Relaxed structures from a DFT study of Al(CH3CH(CH2)CH3)(CH3) adsorbed on Al-terminated Al3Ta(110)

They can include metastable forms and reference structures, such as a clean host or a free molecule. Learned potentials proposed many of the starting structures, and made any amorphous part.

A slab (Al67C5H12Ta18), relaxed in rev-vdW-DF2 with the first 48 atoms held:
102
Lattice="10.8783 0 0 -2.7196 12.8247 0 0 0 27.5" pbc="T T F"
Al 1.36 2.138 6
Al 4.079 2.138 6
Al 6.799 2.138 6
Al 9.518 2.138 6
Al -1.36 6.412 6
Al 1.36 6.412 6
Al 4.079 6.412 6
Al 6.799 6.412 6
Al -1.36 10.687 6
Al 1.36 10.687 6
Al 4.079 10.687 6
Al 6.799 10.687 6
Al 0 0 7.36
Ta 2.72 0 7.36
Al 5.439 0 7.36
Ta 8.159 0 7.36
Ta 0 4.275 7.36
Al 2.72 4.275 7.36
Ta 5.439 4.275 7.36
Al 8.159 4.275 7.36
Al 0 8.55 7.36
Ta 2.72 8.55 7.36
Al 5.439 8.55 7.36
Ta 8.159 8.55 7.36
Al 1.36 2.138 8.72
Al 4.079 2.138 8.72
Al 6.799 2.138 8.72
Al 9.518 2.138 8.72
Al -1.36 6.412 8.72
Al 1.36 6.412 8.72
Al 4.079 6.412 8.72
Al 6.799 6.412 8.72
Al -1.36 10.687 8.72
Al 1.36 10.687 8.72
Al 4.079 10.687 8.72
Al 6.799 10.687 8.72
Ta 0 0 10.079
Al 2.72 0 10.079
Ta 5.439 0 10.079
Al 8.159 0 10.079
Al 0 4.275 10.079
Ta 2.72 4.275 10.079
Al 5.439 4.275 10.079
Ta 8.159 4.275 10.079
Ta 0 8.55 10.079
Al 2.72 8.55 10.079
Ta 5.439 8.55 10.079
Al 8.159 8.55 10.079
Al 1.359 2.136 11.412
Al 4.078 2.136 11.412
Al 6.798 2.14 11.415
Al 9.516 2.136 11.417
Al -1.362 6.419 11.399
Al 1.362 6.41 11.408
Al 4.082 6.407 11.396
Al 6.802 6.41 11.436
Al -1.36 10.691 11.391
Al 1.362 10.69 11.413
Al 4.081 10.687 11.417
Al 6.798 10.683 11.415
Ta 2.723 0.006 12.787
Ta 8.156 0.003 12.789
Ta -0.002 4.272 12.779
Ta 5.426 4.28 12.786
Ta 2.724 8.55 12.783
Ta 8.165 8.551 12.809
Al 0 0.012 13.017
Al 5.441 0.002 13.011
Al 2.707 4.261 12.993
Al 8.149 4.283 13.031
Al 5.436 8.518 12.987
Al 0.019 8.556 12.975
Al 4.082 2.147 14.05
Al -1.318 6.379 14.005
Al 1.362 6.412 14.047
Al 4.038 6.391 14.009
Al -1.333 10.714 14.003
Al 6.777 10.713 14.047
Al 1.358 2.137 14.056
Al 6.797 2.144 14.057
Al 9.516 2.14 14.056
Al 1.369 10.691 14.053
Al 4.078 10.681 14.062
Al 6.747 6.359 14.184
Al 7.981 8.282 15.492
H -0.031 8.723 16.193
H 6.226 5.794 16.291
C 6.738 6.767 16.405
H 5.98 7.43 16.861
H -2.05 10.182 16.949
H -0.871 6.516 17.044
C 8.894 9.083 17.071
H 7.519 6.563 17.158
C -0.5 8.675 17.199
C -0.36 7.238 17.704
H 0.219 10.672 17.716
H 0.697 6.933 17.758
H 8.365 8.854 18.015
C 0.275 9.641 18.101
H 1.339 9.361 18.168
H -0.794 7.137 18.713
H -0.144 9.639 19.121

A slab (Al67C5H12Ta18), relaxed in rev-vdW-DF2 with the first 48 atoms held:
102
Lattice="10.8783 0 0 -2.7196 12.8247 0 0 0 27.5" pbc="T T F"
Al 1.36 2.138 6
Al 4.079 2.138 6
Al 6.799 2.138 6
Al 9.518 2.138 6
Al -1.36 6.412 6
Al 1.36 6.412 6
Al 4.079 6.412 6
Al 6.799 6.412 6
Al -1.36 10.687 6
Al 1.36 10.687 6
Al 4.079 10.687 6
Al 6.799 10.687 6
Al 0 0 7.36
Ta 2.72 0 7.36
Al 5.439 0 7.36
Ta 8.159 0 7.36
Ta 0 4.275 7.36
Al 2.72 4.275 7.36
Ta 5.439 4.275 7.36
Al 8.159 4.275 7.36
Al 0 8.55 7.36
Ta 2.72 8.55 7.36
Al 5.439 8.55 7.36
Ta 8.159 8.55 7.36
Al 1.36 2.138 8.72
Al 4.079 2.138 8.72
Al 6.799 2.138 8.72
Al 9.518 2.138 8.72
Al -1.36 6.412 8.72
Al 1.36 6.412 8.72
Al 4.079 6.412 8.72
Al 6.799 6.412 8.72
Al -1.36 10.687 8.72
Al 1.36 10.687 8.72
Al 4.079 10.687 8.72
Al 6.799 10.687 8.72
Ta 0 0 10.079
Al 2.72 0 10.079
Ta 5.439 0 10.079
Al 8.159 0 10.079
Al 0 4.275 10.079
Ta 2.72 4.275 10.079
Al 5.439 4.275 10.079
Ta 8.159 4.275 10.079
Ta 0 8.55 10.079
Al 2.72 8.55 10.079
Ta 5.439 8.55 10.079
Al 8.159 8.55 10.079
Al 1.358 2.144 11.396
Al 4.078 2.14 11.41
Al 6.801 2.129 11.406
Al 9.516 2.138 11.434
Al -1.358 6.41 11.413
Al 1.362 6.415 11.411
Al 4.08 6.414 11.412
Al 6.8 6.413 11.417
Al -1.362 10.687 11.417
Al 1.357 10.685 11.408
Al 4.079 10.684 11.39
Al 6.8 10.692 11.409
Ta 2.714 0.001 12.783
Ta 0.016 4.274 12.777
Ta 5.442 4.279 12.78
Ta 2.717 8.549 12.784
Ta 8.161 8.546 12.788
Ta 5.434 12.823 12.831
Al 0.005 0.033 13
Al 2.735 4.29 12.993
Al 8.166 4.269 13.018
Al -0.003 8.544 13.008
Al 5.439 8.533 13.014
Al 2.698 12.817 12.973
Al 1.407 2.164 14.009
Al 6.752 2.167 14.022
Al 1.36 6.407 14.047
Al 1.347 10.679 14.04
Al 4.057 10.66 14.005
Al 6.825 10.651 14.031
Al 4.079 2.139 14.054
Al -1.354 6.403 14.055
Al 4.081 6.416 14.058
Al 6.803 6.41 14.057
Al -1.357 10.692 14.059
Al 9.583 2.229 14.178
Al 8.425 0.293 15.493
H 9.965 2.994 16.252
H 4.146 10.627 16.304
C 9.523 1.988 16.371
H 2.756 12.722 16.411
H 10.287 1.404 16.913
H 8.666 2.158 17.046
C 4.141 11.242 17.245
H 1.956 11.358 17.233
C 5.351 12.179 17.215
C 2.831 12.027 17.266
H 6.276 11.606 17.425
H 7.984 0.089 18.037
H 2.761 12.626 18.19
H 5.122 9.626 18.337
H 3.341 9.544 18.367
C 4.203 10.229 18.391
H 4.197 10.751 19.362

A slab (Al67C5H12Ta18), relaxed in rev-vdW-DF2 with the first 48 atoms held:
102
Lattice="10.8783 0 0 -2.7196 12.8247 0 0 0 27.5" pbc="T T F"
Al 1.36 2.138 6
Al 4.079 2.138 6
Al 6.799 2.138 6
Al 9.518 2.138 6
Al -1.36 6.412 6
Al 1.36 6.412 6
Al 4.079 6.412 6
Al 6.799 6.412 6
Al -1.36 10.687 6
Al 1.36 10.687 6
Al 4.079 10.687 6
Al 6.799 10.687 6
Al 0 0 7.36
Ta 2.72 0 7.36
Al 5.439 0 7.36
Ta 8.159 0 7.36
Ta 0 4.275 7.36
Al 2.72 4.275 7.36
Ta 5.439 4.275 7.36
Al 8.159 4.275 7.36
Al 0 8.55 7.36
Ta 2.72 8.55 7.36
Al 5.439 8.55 7.36
Ta 8.159 8.55 7.36
Al 1.36 2.138 8.72
Al 4.079 2.138 8.72
Al 6.799 2.138 8.72
Al 9.518 2.138 8.72
Al -1.36 6.412 8.72
Al 1.36 6.412 8.72
Al 4.079 6.412 8.72
Al 6.799 6.412 8.72
Al -1.36 10.687 8.72
Al 1.36 10.687 8.72
Al 4.079 10.687 8.72
Al 6.799 10.687 8.72
Ta 0 0 10.079
Al 2.72 0 10.079
Ta 5.439 0 10.079
Al 8.159 0 10.079
Al 0 4.275 10.079
Ta 2.72 4.275 10.079
Al 5.439 4.275 10.079
Ta 8.159 4.275 10.079
Ta 0 8.55 10.079
Al 2.72 8.55 10.079
Ta 5.439 8.55 10.079
Al 8.159 8.55 10.079
Al 1.36 2.139 11.412
Al 4.079 2.139 11.413
Al 6.801 2.134 11.415
Al 9.515 2.14 11.4
Al -1.359 6.413 11.413
Al 1.36 6.412 11.412
Al 4.077 6.411 11.413
Al 6.798 6.413 11.416
Al -1.359 10.685 11.409
Al 1.359 10.686 11.41
Al 4.083 10.687 11.402
Al 6.798 10.689 11.409
Ta 8.16 0.001 12.813
Ta 0.001 4.278 12.79
Ta 5.436 4.279 12.784
Ta 2.717 8.547 12.79
Ta 8.16 8.551 12.788
Ta 0.001 12.823 12.777
Al 0.009 0.002 12.986
Al 5.432 0.002 12.975
Al 2.721 4.277 13.009
Al 8.157 4.285 13.015
Al -0.001 8.545 13.005
Al 5.44 8.544 13.016
Al 1.372 2.136 14.046
Al 6.768 2.176 14.047
Al 9.543 2.159 14.031
Al -1.351 10.687 14.041
Al 1.35 10.688 14.045
Al 4.055 10.668 14.031
Al 6.817 10.667 14.039
Al 4.07 2.132 14.056
Al 1.359 6.412 14.052
Al 4.08 6.414 14.055
Al 6.796 6.414 14.057
Al 9.516 6.413 14.055
Al 8.028 0.088 15.674
H -2.413 12.499 15.969
H 2.751 12.419 16.304
H 9.833 1.75 16.616
C 3.724 12.483 16.816
C 9.528 0.714 16.876
H 6.968 10.774 17.025
C 8.071 12.672 16.994
H 1.293 1.508 17.327
H 3.882 11.533 17.358
H 6.366 0.446 17.586
H -2.25 10.655 17.648
C 7.743 11.309 17.606
C 1.025 0.542 17.786
H -0.782 12.75 17.829
H 9.061 0.813 17.878
H 7.358 11.428 18.632
H 0.697 0.743 18.819

A slab (Al67C5H12Ta18), relaxed in rev-vdW-DF2 with the first 48 atoms held:
102
Lattice="10.8783 0 0 -2.7196 12.8247 0 0 0 27.5" pbc="T T F"
Al 1.36 2.138 6
Al 4.079 2.138 6
Al 6.799 2.138 6
Al 9.518 2.138 6
Al -1.36 6.412 6
Al 1.36 6.412 6
Al 4.079 6.412 6
Al 6.799 6.412 6
Al -1.36 10.687 6
Al 1.36 10.687 6
Al 4.079 10.687 6
Al 6.799 10.687 6
Al 0 0 7.36
Ta 2.72 0 7.36
Al 5.439 0 7.36
Ta 8.159 0 7.36
Ta 0 4.275 7.36
Al 2.72 4.275 7.36
Ta 5.439 4.275 7.36
Al 8.159 4.275 7.36
Al 0 8.55 7.36
Ta 2.72 8.55 7.36
Al 5.439 8.55 7.36
Ta 8.159 8.55 7.36
Al 1.36 2.138 8.72
Al 4.079 2.138 8.72
Al 6.799 2.138 8.72
Al 9.518 2.138 8.72
Al -1.36 6.412 8.72
Al 1.36 6.412 8.72
Al 4.079 6.412 8.72
Al 6.799 6.412 8.72
Al -1.36 10.687 8.72
Al 1.36 10.687 8.72
Al 4.079 10.687 8.72
Al 6.799 10.687 8.72
Ta 0 0 10.079
Al 2.72 0 10.079
Ta 5.439 0 10.079
Al 8.159 0 10.079
Al 0 4.275 10.079
Ta 2.72 4.275 10.079
Al 5.439 4.275 10.079
Ta 8.159 4.275 10.079
Ta 0 8.55 10.079
Al 2.72 8.55 10.079
Ta 5.439 8.55 10.079
Al 8.159 8.55 10.079
Al 1.359 2.136 11.412
Al 4.078 2.136 11.412
Al 6.798 2.14 11.415
Al 9.516 2.136 11.417
Al -1.362 6.419 11.399
Al 1.362 6.41 11.407
Al 4.082 6.407 11.396
Al 6.802 6.41 11.435
Al -1.36 10.691 11.391
Al 1.362 10.69 11.413
Al 4.081 10.688 11.417
Al 6.798 10.683 11.416
Ta 2.723 0.006 12.787
Ta 8.156 0.003 12.79
Ta -0.002 4.272 12.779
Ta 5.427 4.28 12.787
Ta 2.724 8.55 12.783
Ta 8.165 8.552 12.807
Al -0.001 0.011 13.017
Al 5.441 0.002 13.012
Al 2.708 4.261 12.992
Al 8.149 4.283 13.032
Al 5.436 8.52 12.985
Al 0.018 8.555 12.975
Al 4.082 2.147 14.05
Al -1.319 6.378 14.005
Al 1.361 6.412 14.047
Al 4.038 6.391 14.008
Al -1.333 10.714 14.003
Al 1.358 2.137 14.055
Al 6.797 2.144 14.057
Al 9.516 2.14 14.056
Al 1.369 10.69 14.054
Al 4.078 10.681 14.062
Al 6.777 10.711 14.05
Al 6.748 6.365 14.182
Al 7.988 8.286 15.496
H 0 8.602 16.18
H 6.199 5.84 16.292
C 6.72 6.808 16.412
H 5.958 7.482 16.845
H -1.939 10.161 16.927
H -0.942 6.441 17.042
C 8.949 9.061 17.061
H 7.48 6.6 17.185
C -0.467 8.581 17.188
C -0.397 7.14 17.699
H 0.351 10.541 17.695
H 0.644 6.785 17.756
H 8.412 8.871 18.01
H 1.407 9.178 18.145
C 0.358 9.51 18.083
H -0.837 7.065 18.708
H -0.054 9.532 19.105

A slab (Al67C5H12Ta18), relaxed in rev-vdW-DF2 with the first 48 atoms held:
102
Lattice="10.8783 0 0 -2.7196 12.8247 0 0 0 27.5" pbc="T T F"
Al 1.36 2.138 6
Al 4.079 2.138 6
Al 6.799 2.138 6
Al 9.518 2.138 6
Al -1.36 6.412 6
Al 1.36 6.412 6
Al 4.079 6.412 6
Al 6.799 6.412 6
Al -1.36 10.687 6
Al 1.36 10.687 6
Al 4.079 10.687 6
Al 6.799 10.687 6
Al 0 0 7.36
Ta 2.72 0 7.36
Al 5.439 0 7.36
Ta 8.159 0 7.36
Ta 0 4.275 7.36
Al 2.72 4.275 7.36
Ta 5.439 4.275 7.36
Al 8.159 4.275 7.36
Al 0 8.55 7.36
Ta 2.72 8.55 7.36
Al 5.439 8.55 7.36
Ta 8.159 8.55 7.36
Al 1.36 2.138 8.72
Al 4.079 2.138 8.72
Al 6.799 2.138 8.72
Al 9.518 2.138 8.72
Al -1.36 6.412 8.72
Al 1.36 6.412 8.72
Al 4.079 6.412 8.72
Al 6.799 6.412 8.72
Al -1.36 10.687 8.72
Al 1.36 10.687 8.72
Al 4.079 10.687 8.72
Al 6.799 10.687 8.72
Ta 0 0 10.079
Al 2.72 0 10.079
Ta 5.439 0 10.079
Al 8.159 0 10.079
Al 0 4.275 10.079
Ta 2.72 4.275 10.079
Al 5.439 4.275 10.079
Ta 8.159 4.275 10.079
Ta 0 8.55 10.079
Al 2.72 8.55 10.079
Ta 5.439 8.55 10.079
Al 8.159 8.55 10.079
Al 1.361 2.138 11.413
Al 4.081 2.138 11.418
Al 6.8 2.134 11.414
Al 9.52 2.139 11.412
Al 1.359 6.409 11.386
Al 4.081 6.416 11.406
Al 6.797 6.412 11.417
Al 9.517 6.41 11.413
Al -1.362 10.69 11.41
Al 1.362 10.679 11.403
Al 4.076 10.689 11.435
Al 6.797 10.693 11.397
Ta 2.722 0.004 12.78
Ta -0.004 4.272 12.782
Ta 5.441 4.273 12.787
Ta 2.715 8.544 12.822
Ta 8.154 8.55 12.784
Ta 5.452 12.82 12.783
Al 0.013 0.015 12.994
Al 2.719 4.262 13.015
Al 8.156 4.271 13.008
Al -0.021 8.545 12.98
Al 5.445 8.584 12.991
Al 2.728 12.818 13.027
Al 9.517 2.131 14.048
Al 1.329 6.384 13.999
Al 4.109 6.386 14.027
Al 1.314 10.723 14.014
Al 6.84 10.711 14.011
Al 1.36 2.142 14.058
Al 4.082 2.136 14.058
Al 6.801 2.131 14.056
Al 6.802 6.416 14.059
Al 9.506 6.404 14.051
Al -1.363 10.688 14.054
Al 4.131 10.75 14.18
Al 2.916 8.828 15.497
H 1.517 6.223 16.228
H 4.58 11.401 16.275
C 4.096 10.414 16.397
H 3.946 6.105 16.869
H 4.857 9.789 16.899
H 3.279 10.613 17.113
C 1.843 6.595 17.238
C 2.068 8.108 17.155
H 1.092 8.633 17.197
H 2.996 4.763 17.55
C 3.134 5.854 17.576
H -0.235 6.693 17.895
H 2.629 8.444 18.046
H 0.549 5.123 18.207
C 0.71 6.212 18.192
H 3.482 6.136 18.584
H 0.947 6.539 19.217
